Relaxed crystal structures

SrGeOsO6 (P312), relaxed in r2SCAN:
{"group": "P312", "cell": {"a": 5.101, "c": 5.355}, "sites": [["Sr", "1a", 0, 0, 0], ["Ge", "1d", "1/3", "2/3", 0.5], ["Os", "1f", "2/3", "1/3", 0.5], ["O", "6l", 0.0027, 0.3868, 0.6987]]}

Sr2NiMnO6 (P-3m1), relaxed in r2SCAN:
{"group": "P-3m1", "cell": {"a": 5.418, "c": 4.763}, "sites": [["Sr", "2d", "1/3", "2/3", 0.7183], ["Mn", "1a", 0, 0, 0], ["Ni", "1b", 0, 0, 0.5], ["O", "6i", 0.1545, 0.8455, 0.2544]]}

SrMnO3 (C2/m), relaxed in r2SCAN:
{"group": "C2/m", "cell": {"a": 9.435, "b": 5.411, "c": 9.472, "beta": 107.56}, "sites": [["Sr", "4i", 0.1223, 0, 0.3812], ["Sr", "4i", 0.2935, 0, 0.8626], ["Mn", "2a", 0, 0, 0], ["Mn", "2d", 0, 0.5, 0.5], ["Mn", "4i", 0.4, 0, 0.2275], ["O", "4i", 0.1908, 0, 0.144], ["O", "4i", 0.4, 0, 0.6446], ["O", "8j", 0.066, 0.2486, 0.8931], ["O", "8j", 0.1226, 0.2676, 0.6266]]}
